Relaxed point defects in BaHfSe2Te (Pnma)

Each is one defect in a periodic cell, named by the atoms that it adds and removes. Nearby atoms may have rearranged, and its site needn't be the most stable one. Unless it was free, the lattice is the bulk crystal's, which may come from another functional.

Ba in place of one Se atom (Ba13Hf12Se23Te12, charge +2), relaxed in r2SCAN+rVV10:
60
Lattice="9.117 4.0935 0 -9.117 8.1871 0 0 0 15.4915" pbc="T T T"
Se 3.038 3.041 0.037
Se -3.08 5.148 -0.001
Se 6.03 5.102 0.008
Se -6.083 7.176 0.034
Hf 1.619 5.139 0.946
Hf 1.63 1.016 1.007
Hf 1.61 9.187 0.952
Te -0.333 3.085 1.695
Te -0.328 7.164 1.693
Te -0.345 11.233 1.673
Ba -3.898 7.166 2.639
Ba 5.259 7.161 2.645
Ba 5.222 3.059 2.661
Se 2.711 5.151 3.237
Se 2.71 9.178 3.236
Se -6.498 9.211 3.353
Se 7.293 5.081 4.475
Se -1.925 5.185 4.473
Se -1.959 9.184 4.495
Ba 0.644 3.24 4.86
Ba 0.65 11.079 4.861
Ba 0.721 7.165 5.101
Te 4.343 7.16 6.039
Te 4.214 3.044 6.134
Te -4.908 7.205 6.136
Hf -2.853 5.069 6.795
Hf 6.262 5.14 6.759
Hf -2.841 9.206 6.849
Se 1.513 5.177 7.649
Se 1.518 9.15 7.639
Se -1.284 2.993 7.713
Se -1.476 7.165 7.773
Se -1.342 11.342 7.771
Ba 1.381 1.019 7.999
Hf 2.964 7.173 8.683
Hf 3.271 3.647 8.762
Hf -5.832 6.569 8.756
Te -4.473 9.216 9.303
Te 5.094 5.386 9.549
Te -3.972 4.85 9.552
Ba -0.562 5.139 10.391
Ba -0.679 9.192 10.384
Se 1.811 2.938 10.737
Se -7.326 7.27 10.714
Ba -0.962 1.025 10.823
Se 1.928 7.187 11.005
Se -2.709 7.162 12.196
Se 6.319 2.996 12.255
Se -2.777 3.123 12.336
Ba -5.307 9.181 12.806
Ba 3.802 5.104 12.883
Ba -5.305 5.156 12.877
Te 0.296 5.091 13.771
Te 0.292 9.237 13.755
Te 0.296 1.015 13.861
Hf -1.647 7.165 14.488
Hf -1.695 11.223 14.548
Hf -1.666 3.081 14.593
Se 3.05 7.164 15.483
Se -3.096 9.187 15.47

Ba in place of one Se atom (Ba13Hf12Se23Te12, charge +4), relaxed in r2SCAN+rVV10:
60
Lattice="9.117 4.0935 0 -9.117 8.1871 0 0 0 15.4915" pbc="T T T"
Se -3.024 5.117 0.003
Se 3.12 7.134 0.045
Se 3.132 2.893 0.15
Se -5.978 7.345 0.14
Se -2.951 9.218 0.082
Hf 1.315 1.042 0.246
Hf 1.705 5.067 0.964
Hf 1.758 9.202 0.956
Te -0.206 2.967 1.749
Te -0.16 7.153 1.714
Te -0.096 11.36 1.747
Ba 5.748 3.284 2.646
Ba -3.456 6.998 2.612
Ba 5.214 7.149 2.698
Se 2.747 4.859 3.268
Ba -6.42 9.324 3.296
Se 2.75 9.401 3.268
Se -1.93 9.171 4.449
Se -1.896 5.089 4.505
Se 7.352 5.175 4.59
Ba 0.722 7.145 5.076
Ba 0.441 3.24 5.426
Ba 0.425 11.076 5.382
Te 4.15 3 5.932
Te -5.003 7.224 5.914
Te 4.148 7.162 6.012
Hf -3.056 5.147 6.773
Hf 6.042 5.134 6.785
Hf -3.008 9.159 6.788
Se 1.438 1.024 7.687
Se -1.576 7.144 7.677
Se -1.687 3.105 7.776
Se 1.44 5.138 7.823
Se 1.431 9.187 7.805
Se -1.679 11.219 7.755
Hf 2.87 3.046 8.736
Hf -6.259 7.168 8.733
Hf 2.871 7.174 8.756
Te 4.814 5.085 9.429
Te -4.3 5.16 9.425
Te -4.297 9.187 9.423
Ba -0.781 1.025 10.181
Ba -0.708 5.127 10.42
Ba -0.707 9.194 10.418
Se 1.844 3.034 11.009
Se -7.289 7.183 11.008
Se 1.879 7.157 11.062
Se -2.694 3.066 12.217
Se 6.455 3.063 12.216
Se -2.632 7.157 12.27
Ba -5.23 5.132 12.795
Ba 3.871 5.094 12.807
Ba -5.15 9.193 12.769
Te 0.168 1.035 13.394
Te 0.37 5.08 13.807
Te 0.38 9.244 13.816
Hf -1.675 3.125 14.505
Hf -1.515 7.164 14.518
Hf -1.649 11.205 14.501
Se 6.093 5.112 15.437

Ba in place of one Se atom (Ba13Hf12Se23Te12, charge +3, atomic moments summing to 0.6 μB), loosely relaxed in r2SCAN+rVV10:
60
Lattice="9.117 4.0935 0 -9.117 8.1871 0 0 0 15.4915" pbc="T T T"
Se 3.036 3.038 0.041
Se 6.027 5.104 0.004
Se -6.081 7.177 0.042
Hf 1.617 5.14 0.948
Hf 1.626 1.013 1.006
Hf 1.605 9.188 0.953
Te -0.336 3.086 1.699
Te -0.332 7.163 1.687
Te -0.354 11.23 1.675
Ba 5.218 3.057 2.643
Ba -3.898 7.166 2.621
Ba 5.252 7.162 2.625
Se 2.714 5.149 3.241
Se 2.711 9.18 3.239
Se -6.494 9.209 3.353
Se 7.292 5.083 4.467
Se -1.919 5.188 4.47
Se -1.95 9.18 4.487
Ba 0.667 3.228 4.827
Ba 0.658 11.089 4.83
Ba 0.742 7.169 5.065
Te 4.348 7.163 6.039
Te 4.22 3.039 6.114
Te -4.905 7.199 6.114
Hf 6.263 5.137 6.737
Hf -2.848 5.083 6.776
Hf -2.832 9.193 6.828
Se -1.294 3.002 7.687
Se 1.558 5.145 7.676
Se 1.552 9.195 7.668
Se -1.462 7.159 7.77
Se -1.366 11.327 7.773
Ba 1.295 1.022 8.032
Hf 2.932 7.183 8.677
Hf 3.323 3.597 8.782
Hf -5.78 6.623 8.775
Te -4.424 9.21 9.335
Te -3.987 4.852 9.563
Te 5.076 5.405 9.55
Ba -0.569 5.135 10.419
Ba -0.692 9.19 10.416
Se 1.808 2.932 10.721
Se -7.333 7.272 10.696
Ba -0.985 1.014 10.854
Se 1.928 7.192 11
Se -2.717 7.158 12.185
Se 6.3 2.989 12.258
Se -2.788 3.129 12.342
Ba -5.315 9.171 12.829
Ba 3.799 5.1 12.91
Ba -5.306 5.168 12.905
Te 0.303 5.089 13.769
Te 0.292 9.239 13.753
Te 0.292 1.016 13.859
Hf -1.649 7.164 14.479
Hf -1.668 3.086 14.6
Hf -1.701 11.219 14.552
Se -3.085 5.152 15.489
Se 3.045 7.167 15.483
Se -3.101 9.182 15.466

Ba in place of one Te atom (Ba13Hf12Se24Te11, charge +2), loosely relaxed in r2SCAN+rVV10:
60
Lattice="9.117 4.0935 0 -9.117 8.1871 0 0 0 15.4915" pbc="T T T"
Se -3.361 5.303 0.119
Se -3.246 9.058 0.159
Hf 1.64 5.165 0.911
Hf 1.685 9.149 0.888
Hf 1.834 1.033 1.203
Te -0.277 2.985 1.583
Te -0.222 11.313 1.624
Te -0.259 7.163 1.718
Ba 5.308 3.104 2.685
Ba 5.213 7.142 2.668
Ba -3.791 7.142 2.776
Se 2.683 5.066 3.205
Se 2.699 9.247 3.192
Se -6.309 9.211 3.434
Se 7.261 5.122 4.442
Se -1.853 5.084 4.461
Se -1.847 9.221 4.452
Ba 0.682 3.076 5.092
Ba 0.717 7.152 5.074
Ba 0.689 11.223 5.106
Te 4.204 7.174 6.036
Te 4.22 3.056 6.056
Te -4.881 7.133 6.093
Hf 6.125 5.117 6.692
Hf -2.918 5.118 6.759
Hf -2.909 9.178 6.752
Se 1.536 1.008 7.714
Se -1.515 3.063 7.663
Se -1.486 7.146 7.705
Se -1.51 11.235 7.65
Se 1.493 5.09 7.801
Se 1.496 9.229 7.823
Hf 2.91 3.052 8.732
Hf 2.915 7.157 8.743
Hf -6.184 7.157 8.765
Te -4.205 9.219 9.436
Te -4.239 5.099 9.474
Te 4.856 5.088 9.456
Ba -0.804 1.013 9.979
Ba -0.689 5.101 10.413
Ba -0.671 9.187 10.416
Se 1.885 7.12 11.049
Se 1.825 2.944 11.073
Se -7.298 7.289 11.091
Se -2.644 7.097 12.234
Se -2.451 2.935 12.302
Se 6.755 3.185 12.32
Ba -4.878 9.246 12.739
Ba -5.281 5.119 12.785
Ba 3.946 5.094 12.853
Ba 0.369 1.086 13.396
Te 0.255 5.081 13.796
Te 0.273 9.156 13.802
Hf -1.646 7.13 14.575
Hf -1.9 3.47 14.731
Hf -1.784 10.862 14.771
Se -6.265 7.329 15.224
Se 2.957 2.962 15.324
Se 6.293 5.089 15.388
Se 3.113 7.105 15.407

Ba in place of one Te atom (Ba13Hf12Se24Te11, charge +4), loosely relaxed in r2SCAN+rVV10:
60
Lattice="9.117 4.0935 0 -9.117 8.1871 0 0 0 15.4915" pbc="T T T"
Se -3.322 5.331 0.069
Se -3.206 9.026 0.085
Hf 1.681 5.118 0.938
Hf 1.679 9.151 0.922
Hf 1.799 1.023 1.218
Te -0.293 2.986 1.554
Te -0.262 11.299 1.615
Te -0.255 7.142 1.684
Ba 5.314 3.098 2.771
Ba -3.773 7.142 2.831
Ba 5.214 7.139 2.759
Se 2.677 5.057 3.225
Se 2.698 9.255 3.196
Se -6.322 9.198 3.425
Se 7.266 5.124 4.44
Se -1.832 9.218 4.444
Se -1.845 5.082 4.456
Ba 0.678 3.07 5.129
Ba 0.713 7.149 5.097
Ba 0.688 11.227 5.142
Te 4.223 3.054 6.062
Te -4.881 7.135 6.095
Te 4.199 7.18 6.052
Hf 6.126 5.12 6.692
Hf -2.9 9.174 6.747
Hf -2.914 5.122 6.757
Se -1.511 11.237 7.643
Se 1.551 1.009 7.726
Se -1.516 3.065 7.659
Se -1.477 7.146 7.699
Se 1.506 5.092 7.807
Se 1.509 9.232 7.83
Hf 2.926 3.057 8.724
Hf -6.168 7.158 8.759
Hf 2.917 7.158 8.752
Te -4.187 9.222 9.428
Te -4.228 5.094 9.476
Te 4.868 5.095 9.457
Ba -0.785 1.013 9.954
Ba -0.677 5.094 10.362
Ba -0.657 9.202 10.366
Se 1.835 2.954 11.079
Se 1.866 7.124 11.063
Se -7.288 7.295 11.096
Se -2.618 7.096 12.215
Se -2.454 2.928 12.316
Se 6.766 3.215 12.333
Ba -5.32 5.131 12.725
Ba -4.893 9.247 12.677
Ba 3.898 5.097 12.79
Ba 0.423 1.105 13.359
Te 0.219 5.008 13.821
Te 0.25 9.237 13.81
Hf -1.588 7.137 14.504
Hf -1.987 3.399 14.74
Hf -1.854 10.938 14.773
Se -6.257 7.323 15.257
Se 2.99 2.944 15.353
Se 6.21 5.09 15.439
Se 3.094 7.114 15.416

Ba in place of one Te atom (Ba13Hf12Se24Te11, charge +3, atomic moments summing to 0.6 μB), loosely relaxed in r2SCAN+rVV10:
60
Lattice="9.117 4.0935 0 -9.117 8.1871 0 0 0 15.4915" pbc="T T T"
Se -3.347 5.307 0.092
Se -3.23 9.052 0.118
Hf 1.656 5.125 0.928
Hf 1.68 9.154 0.905
Hf 1.8 1.029 1.218
Te -0.292 2.988 1.589
Te -0.245 11.296 1.641
Te -0.254 7.148 1.705
Ba 5.316 3.103 2.721
Ba 5.213 7.139 2.714
Ba -3.778 7.143 2.797
Se 2.683 5.058 3.215
Se 2.701 9.252 3.192
Se -6.314 9.205 3.428
Se 7.263 5.122 4.442
Se -1.84 9.22 4.449
Se -1.849 5.085 4.457
Ba 0.679 3.073 5.111
Ba 0.717 7.151 5.084
Ba 0.691 11.225 5.126
Te 4.203 7.178 6.042
Te 4.223 3.051 6.052
Te -4.885 7.136 6.089
Hf 6.124 5.118 6.69
Hf -2.918 5.125 6.754
Hf -2.904 9.173 6.75
Se -1.511 11.236 7.644
Se 1.543 1.009 7.719
Se -1.519 3.066 7.658
Se -1.478 7.145 7.701
Se 1.497 5.092 7.802
Se 1.501 9.233 7.828
Hf 2.92 3.057 8.721
Hf 2.916 7.159 8.743
Hf -6.176 7.16 8.762
Te -4.197 9.222 9.431
Te -4.234 5.098 9.47
Te 4.862 5.092 9.453
Ba -0.798 1.014 9.967
Ba -0.684 5.099 10.392
Ba -0.663 9.194 10.399
Se 1.835 2.949 11.069
Se 1.88 7.12 11.053
Se -7.289 7.297 11.092
Se -2.633 7.097 12.226
Se -2.467 2.94 12.306
Se 6.757 3.198 12.321
Ba -5.299 5.127 12.749
Ba -4.881 9.248 12.71
Ba 3.925 5.095 12.818
Ba 0.394 1.112 13.37
Te 0.239 5.038 13.808
Te 0.275 9.194 13.804
Hf -1.62 7.133 14.549
Hf -1.931 3.432 14.734
Hf -1.799 10.896 14.768
Se 2.972 2.949 15.349
Se -6.269 7.33 15.251
Se 6.262 5.086 15.41
Se 3.093 7.103 15.428

Ba in place of one Hf atom (Ba13Hf11Se24Te12, charge -2), loosely relaxed in r2SCAN+rVV10:
60
Lattice="9.117 4.0935 0 -9.117 8.1871 0 0 0 15.4915" pbc="T T T"
Se 6.13 5.153 0.012
Hf 1.637 5.153 0.933
Hf 1.626 9.165 0.934
Ba 1.731 1.015 0.998
Te -0.433 3.31 1.732
Te -0.343 7.161 1.673
Te -0.469 11.001 1.733
Ba 5.262 7.182 2.621
Ba 5.239 3.071 2.692
Ba -3.88 7.149 2.68
Se 2.693 5.147 3.263
Se 2.681 9.19 3.264
Se -6.229 9.205 3.733
Se -1.87 5.145 4.542
Se 7.27 5.129 4.494
Se -1.876 9.18 4.554
Ba 0.752 3.065 5.046
Ba 0.702 7.161 5.055
Ba 0.741 11.257 5.056
Te 4.28 7.161 6.035
Te 4.3 3.109 6.09
Te -4.827 7.118 6.092
Hf -2.901 5.11 6.835
Hf 6.228 5.128 6.796
Hf -2.918 9.204 6.839
Se 1.499 1.029 7.747
Se 1.49 5.123 7.727
Se 1.486 9.211 7.729
Se -1.464 3.064 7.771
Se -1.477 7.156 7.793
Se -1.473 11.251 7.762
Hf 2.909 3.076 8.694
Hf -6.205 7.156 8.69
Hf 2.914 7.162 8.682
Te -4.272 5.102 9.467
Te 4.849 5.131 9.452
Te -4.281 9.214 9.478
Ba -0.753 1.019 10.386
Ba -0.727 5.117 10.43
Ba -0.738 9.223 10.433
Se 1.85 3.083 10.983
Se -7.271 7.138 10.978
Se 1.825 7.161 10.956
Se -2.688 3.085 12.22
Se 6.355 3.051 12.247
Se -2.742 7.16 12.193
Ba -5.271 5.056 12.794
Ba 3.879 5.182 12.811
Ba -5.317 9.206 12.842
Te 0.223 0.993 13.597
Te 0.3 5.168 13.738
Te 0.248 9.184 13.755
Hf -1.566 3.077 14.528
Hf -1.698 7.156 14.519
Hf -1.64 11.252 14.556
Se 3.204 3.424 15.366
Se -3.073 5.103 15.413
Se -5.942 6.796 15.363
Se -3.193 9.176 15.438
Se 3.073 7.164 15.476

Ba in place of one Hf atom (Ba13Hf11Se24Te12, charge -1, atomic moments summing to 0.6 μB), relaxed in r2SCAN+rVV10:
60
Lattice="9.117 4.0935 0 -9.117 8.1871 0 0 0 15.4915" pbc="T T T"
Se 6.162 5.152 0.047
Hf 1.708 5.169 0.901
Hf 1.672 9.147 0.915
Ba 1.603 1.013 1.062
Te -0.443 3.472 1.725
Te -0.346 7.157 1.673
Te -0.485 10.876 1.732
Ba 5.254 7.179 2.648
Ba 5.225 3.059 2.702
Ba -3.891 7.156 2.695
Se 2.697 5.148 3.251
Se 2.682 9.182 3.258
Se -6.239 9.21 3.735
Se -1.869 5.142 4.525
Se 7.292 5.12 4.464
Se -1.874 9.159 4.551
Ba 0.757 3.071 5.083
Ba 0.711 7.155 5.072
Ba 0.744 11.242 5.083
Te 4.282 7.157 6.036
Te 4.299 3.106 6.096
Te -4.831 7.116 6.103
Hf -2.902 5.112 6.829
Hf 6.241 5.132 6.774
Hf -2.914 9.207 6.841
Se 1.49 5.119 7.74
Se 1.488 9.208 7.743
Se -1.471 11.253 7.749
Se 1.501 1.025 7.757
Se -1.466 3.06 7.76
Se -1.479 7.153 7.785
Hf 2.907 3.07 8.708
Hf -6.202 7.152 8.706
Hf 2.912 7.159 8.686
Te 4.857 5.121 9.436
Te -4.265 5.095 9.46
Te -4.28 9.211 9.481
Ba -0.756 1.018 10.382
Ba -0.719 5.118 10.417
Ba -0.726 9.22 10.419
Se 1.845 3.081 10.997
Se -7.279 7.15 10.994
Se 1.837 7.156 10.966
Se 6.355 3.048 12.238
Se -2.707 3.088 12.203
Se -2.741 7.166 12.174
Ba -5.285 5.081 12.778
Ba 3.875 5.166 12.798
Ba -5.33 9.205 12.844
Te 0.227 1.004 13.613
Te 0.29 5.171 13.745
Te 0.254 9.182 13.755
Hf -1.602 3.092 14.497
Hf -1.711 7.172 14.484
Hf -1.651 11.246 14.532
Se 3.211 3.375 15.385
Se -3.077 5.123 15.412
Se -5.936 6.846 15.392
Se 3.125 7.172 15.448
Se -3.185 9.171 15.428

Hf in place of one Se atom (Ba12Hf13Se23Te12, charge +2, atomic moments summing to 1.3 μB), loosely relaxed in r2SCAN+rVV10:
60
Lattice="9.117 4.0935 0 -9.117 8.1871 0 0 0 15.4915" pbc="T T T"
Se 6.035 5.122 0.023
Se -3.077 5.158 0.017
Se -3.081 9.175 0.01
Hf 1.643 1.027 0.975
Hf 1.651 5.124 0.952
Hf 1.651 9.201 0.962
Te -0.297 3.083 1.718
Te -0.289 7.165 1.676
Te -0.29 11.246 1.72
Ba 5.294 3.065 2.62
Ba -3.793 7.167 2.625
Ba 5.282 7.167 2.683
Se 2.746 5.117 3.233
Se -6.378 9.22 3.245
Se 2.757 9.221 3.236
Se -1.796 5.109 4.521
Se 7.322 5.112 4.49
Se -1.77 9.243 4.512
Ba 0.779 3.085 5.009
Ba 0.777 7.166 5.013
Ba 0.82 11.257 5.016
Te 4.39 3.026 5.961
Te -4.745 7.244 5.958
Te 4.409 7.169 6.069
Hf 6.293 5.102 6.772
Hf -2.905 5.228 6.764
Hf -2.768 9.24 6.811
Se 1.542 5.16 7.594
Se 1.584 9.195 7.597
Se -1.423 7.171 7.773
Se -1.251 11.403 7.841
Se -1.192 2.808 7.867
Hf 3.038 3.102 8.448
Hf -6.011 7.079 8.512
Hf 0.799 1.027 8.636
Hf 2.877 7.163 8.63
Te -4.207 5.084 9.436
Te 4.772 5.107 9.446
Te -4.235 9.238 9.391
Ba -0.705 5.102 10.376
Ba -0.742 9.19 10.416
Se 1.551 2.76 10.564
Se -7.566 7.427 10.559
Ba 7.751 5.094 10.926
Se 1.851 7.176 10.951
Se -2.757 7.162 12.222
Se 6.201 2.922 12.386
Se -2.897 3.196 12.38
Ba -5.347 5.175 12.848
Ba -5.391 9.159 12.798
Ba 3.766 5.116 12.873
Te 0.289 5.087 13.749
Te 0.259 1.027 13.807
Te 0.289 9.25 13.755
Hf -1.648 7.165 14.492
Hf -1.669 3.098 14.618
Hf -1.671 11.232 14.616
Se 3.052 3.049 15.467
Se -6.066 7.177 15.483
Se 3.069 7.169 15.474

Hf in place of one Se atom (Ba12Hf13Se23Te12, charge +4), loosely relaxed in r2SCAN+rVV10:
60
Lattice="9.117 4.0935 0 -9.117 8.1871 0 0 0 15.4915" pbc="T T T"
Se 3.038 3.05 0.03
Se -6.075 7.174 0.03
Se 3.058 7.166 0.034
Hf 1.595 1.014 0.986
Hf 1.623 5.121 0.975
Hf 1.628 9.208 0.984
Te -0.336 7.167 1.65
Te -0.351 3.082 1.694
Te -0.35 11.239 1.695
Ba 5.183 3.047 2.593
Ba -3.919 7.172 2.583
Ba 5.21 7.165 2.621
Se 2.663 5.098 3.289
Se -6.496 9.209 3.302
Se 2.671 9.235 3.296
Se 7.122 5.063 4.468
Se -2.025 5.179 4.482
Se -2.031 9.207 4.501
Ba 0.572 3.112 4.899
Ba 0.615 7.172 4.904
Ba 0.589 11.216 4.929
Te 4.24 7.14 6.029
Te 4.028 2.906 6.194
Te -5.077 7.344 6.221
Hf -2.925 5.019 6.802
Hf 6.198 5.151 6.78
Hf -2.852 9.245 6.851
Se 1.299 5.333 7.587
Se 1.314 9.014 7.622
Se -1.379 3.007 7.666
Se -1.43 11.328 7.728
Se -1.606 7.133 7.756
Hf -6.22 9.197 8.485
Hf 3.001 3.82 8.633
Hf -6.054 6.381 8.645
Hf 2.837 7.152 8.642
Te 4.975 5.353 9.547
Te -4.08 4.844 9.558
Te -3.922 9.291 9.649
Se 1.795 2.733 10.513
Ba -0.667 5.092 10.458
Se -7.262 7.499 10.518
Ba -0.593 9.222 10.481
Ba -0.95 0.997 10.59
Se 1.906 7.14 10.984
Se -2.695 7.145 12.18
Se -2.733 3.095 12.28
Se 6.351 3.056 12.27
Ba -5.237 5.139 12.937
Ba -5.257 9.199 12.943
Ba 3.874 5.115 12.96
Te 0.333 1.023 13.758
Te 0.349 5.084 13.752
Te 0.349 9.252 13.755
Hf -1.61 7.162 14.473
Hf -1.628 11.258 14.544
Hf -1.622 3.069 14.554
Se -3.049 9.194 15.444
Se -3.044 5.143 15.451
Se 6.066 5.118 15.487

Hf in place of one Se atom (Ba12Hf13Se23Te12, charge +6), loosely relaxed in r2SCAN+rVV10:
60
Lattice="9.117 4.0935 0 -9.117 8.1871 0 0 0 15.4915" pbc="T T T"
Se 3.068 7.182 0.034
Se 3.031 3.007 0.055
Se -6.068 7.261 0.071
Hf 1.394 1.043 0.525
Hf 1.621 5.138 0.934
Hf 1.649 9.21 0.944
Te -0.301 3.046 1.671
Te -0.304 7.21 1.731
Te -0.283 11.311 1.696
Ba 5.352 3.247 2.402
Ba -3.749 7.017 2.401
Ba 5.247 7.184 2.626
Se 2.708 5.071 3.256
Se 2.671 9.328 3.301
Se 7.24 5.118 4.475
Se -1.868 5.183 4.477
Se -2.763 9.204 4.522
Ba 0.517 3.165 4.979
Ba 0.822 7.121 5.024
Ba 0.236 10.961 5.046
Hf -5.388 9.159 5.418
Te 4.143 3.544 5.971
Te -4.946 6.617 5.985
Te 4.289 7.168 6.041
Hf -2.759 4.966 6.815
Hf 6.29 5.252 6.805
Hf -2.894 9.181 7.139
Se 1.759 0.954 7.202
Se 1.425 5.18 7.742
Se -1.508 7.148 7.688
Se 1.397 9.143 7.746
Se -1.547 11.259 7.74
Se -1.338 3.029 7.789
Hf 2.863 3.17 8.679
Hf -6.238 7.022 8.685
Hf 2.858 7.162 8.739
Te -4.243 5.106 9.389
Te 4.834 5.097 9.403
Te -4.376 9.191 9.462
Ba -0.822 0.996 10.389
Ba -0.67 5.142 10.467
Ba -0.665 9.187 10.488
Se 1.807 3 10.907
Se -7.293 7.212 10.914
Se 1.908 7.171 11.044
Se -2.687 3.082 12.151
Se 6.431 3.053 12.169
Se -2.662 7.175 12.204
Ba -5.236 5.142 12.801
Ba 3.867 5.106 12.81
Ba -5.194 9.209 12.847
Te 0.268 1.029 13.589
Te 0.352 5.119 13.776
Te 0.368 9.254 13.782
Hf -1.67 3.122 14.45
Hf -1.559 7.184 14.462
Hf -1.663 11.224 14.461
Se -3.042 5.123 15.404
Se 6.067 5.148 15.37
Se -3.023 9.22 15.461

Hf in place of one Se atom (Ba12Hf13Se23Te12, charge +3, atomic moments summing to 0.6 μB), loosely relaxed in r2SCAN+rVV10:
60
Lattice="9.117 4.0935 0 -9.117 8.1871 0 0 0 15.4915" pbc="T T T"
Se 3.041 3.053 0.029
Se -6.078 7.171 0.03
Se 3.063 7.165 0.025
Hf 1.599 1.017 0.985
Hf 1.622 5.125 0.966
Hf 1.623 9.2 0.975
Te -0.342 3.083 1.7
Te -0.341 7.164 1.656
Te -0.339 11.239 1.692
Ba 5.183 3.053 2.614
Ba -3.92 7.17 2.606
Ba 5.215 7.164 2.634
Se 2.664 5.1 3.274
Se -6.495 9.21 3.3
Se 2.67 9.233 3.281
Se 7.136 5.064 4.474
Se -2.028 5.175 4.485
Se -2.03 9.211 4.493
Ba 0.57 3.129 4.933
Ba 0.606 7.167 4.939
Ba 0.594 11.2 4.956
Te 4.257 7.141 6.025
Te 4.044 2.921 6.195
Te -5.069 7.339 6.226
Hf -2.937 5.025 6.818
Hf 6.187 5.142 6.791
Hf -2.855 9.248 6.851
Se 1.275 5.32 7.544
Se 1.283 9.006 7.562
Se -1.387 3.004 7.675
Se -1.425 11.332 7.737
Se -1.614 7.143 7.761
Hf -6.259 9.188 8.472
Hf 2.998 3.871 8.627
Hf -6.07 6.316 8.639
Hf 2.888 7.157 8.663
Te -4.037 4.851 9.558
Te 5.015 5.347 9.551
Te -3.948 9.284 9.629
Ba -0.643 5.101 10.425
Ba -0.594 9.213 10.441
Se 1.816 2.753 10.531
Se -7.267 7.471 10.52
Ba -0.932 1.009 10.586
Se 1.901 7.158 11
Se -2.693 7.147 12.19
Se -2.728 3.097 12.296
Se 6.356 3.056 12.271
Ba -5.244 5.139 12.916
Ba 3.864 5.116 12.931
Ba -5.256 9.202 12.923
Te 0.315 1.018 13.774
Te 0.337 5.088 13.752
Te 0.342 9.253 13.75
Hf -1.616 7.166 14.478
Hf -1.638 11.248 14.546
Hf -1.625 3.072 14.565
Se -3.05 5.146 15.46
Se 6.06 5.115 15.487
Se -3.06 9.193 15.456

Hf in place of one Se atom (Ba12Hf13Se23Te12, charge +1, atomic moments summing to 0.6 μB), relaxed in r2SCAN+rVV10:
60
Lattice="9.117 4.0935 0 -9.117 8.1871 0 0 0 15.4915" pbc="T T T"
Se 6.031 5.118 0.027
Se -3.074 5.158 0.016
Se -3.08 9.178 0.016
Hf 1.654 5.118 0.949
Hf 1.653 1.026 0.976
Hf 1.656 9.206 0.951
Te -0.293 3.079 1.721
Te -0.277 7.164 1.67
Te -0.284 11.251 1.72
Ba 5.303 3.068 2.637
Ba -3.785 7.168 2.639
Ba 5.292 7.168 2.689
Se 2.745 5.119 3.227
Se -6.372 9.22 3.247
Se 2.756 9.222 3.225
Se -1.793 5.108 4.51
Se 7.318 5.115 4.495
Se -1.773 9.245 4.509
Ba 0.768 7.167 5.049
Ba 0.77 3.083 5.065
Ba 0.812 11.256 5.061
Te 4.395 3.032 5.962
Te -4.723 7.242 5.968
Te 4.407 7.159 6.078
Hf 6.299 5.101 6.794
Hf -2.891 5.203 6.765
Hf -2.772 9.25 6.815
Se 1.519 5.164 7.601
Se 1.56 9.19 7.601
Se -1.428 7.171 7.764
Se -1.247 11.4 7.844
Se -1.207 2.834 7.88
Hf 3.01 3.082 8.45
Hf -6.031 7.1 8.503
Hf 0.825 1.027 8.618
Hf 2.888 7.162 8.642
Te -4.206 5.06 9.406
Te 4.77 5.119 9.427
Te -4.238 9.227 9.382
Ba -0.704 5.113 10.356
Ba -0.72 9.193 10.386
Se 1.562 2.786 10.604
Se -7.548 7.416 10.593
Ba 7.776 5.099 10.892
Se 1.833 7.172 10.961
Se -2.752 7.166 12.223
Se 6.21 2.927 12.384
Se -2.895 3.187 12.38
Ba 3.751 5.113 12.835
Ba -5.364 5.175 12.805
Ba -5.405 9.162 12.757
Te 0.257 1.021 13.818
Te 0.276 5.089 13.753
Te 0.281 9.248 13.754
Hf -1.653 7.169 14.494
Hf -1.674 3.092 14.616
Hf -1.674 11.231 14.616
Se 3.055 3.049 15.455
Se -6.062 7.179 15.471
Se 3.063 7.167 15.466

Hf in place of one Se atom (Ba12Hf13Se23Te12, charge +5, atomic moments summing to 0.7 μB), loosely relaxed in r2SCAN+rVV10:
60
Lattice="9.117 4.0935 0 -9.117 8.1871 0 0 0 15.4915" pbc="T T T"
Se 3.014 2.988 0.03
Se -6.082 7.265 0.059
Hf 1.364 1.039 0.485
Hf 1.582 5.119 0.883
Hf 1.635 9.203 0.901
Te -0.319 3.027 1.672
Te -0.354 7.198 1.667
Te -0.305 11.286 1.668
Ba 5.328 3.136 2.534
Ba -3.789 7.111 2.545
Ba 5.186 7.159 2.574
Se 2.649 5.099 3.152
Se 2.641 9.203 3.189
Se -1.951 5.142 4.414
Se 7.195 5.129 4.398
Ba 0.706 7.097 4.922
Se -2.307 9.177 4.876
Ba 0.525 3.14 5.025
Ba 0.532 11.236 4.96
Te 3.972 3.557 5.802
Te -5.221 6.621 5.839
Te 4.122 7.145 5.98
Hf -4.58 9.184 6.405
Hf -2.994 4.938 6.695
Hf 6.142 5.263 6.68
Se 1.847 1.037 7.338
Hf -1.718 9.186 7.354
Se -1.494 3.058 7.706
Se 1.378 5.144 7.719
Se 1.085 9.139 7.747
Se -1.353 11.655 7.731
Se -1.494 6.757 7.829
Hf 2.904 3.232 8.617
Hf -6.333 7.001 8.593
Hf 2.818 7.095 8.705
Te -4.077 9.21 9.151
Te -4.388 5.102 9.337
Te 4.828 5.149 9.381
Ba -0.809 1.1 10.358
Ba -0.703 5.05 10.472
Ba -0.669 9.212 10.706
Se 1.909 2.973 10.884
Se -7.256 7.268 10.878
Se 1.845 7.143 11.007
Se -2.768 3.073 12.188
Se 6.385 3.091 12.16
Se -2.729 7.154 12.181
Ba -5.292 5.135 12.782
Ba 3.808 5.103 12.803
Ba -5.211 9.208 12.765
Te 0.211 1.033 13.574
Te 0.273 5.098 13.746
Te 0.305 9.248 13.796
Hf -1.735 3.118 14.487
Hf -1.632 7.158 14.466
Hf -1.728 11.231 14.475
Se -3.109 5.133 15.444
Se 6.003 5.112 15.417
Se 3.017 7.161 15.434
Se -3.082 9.221 15.459
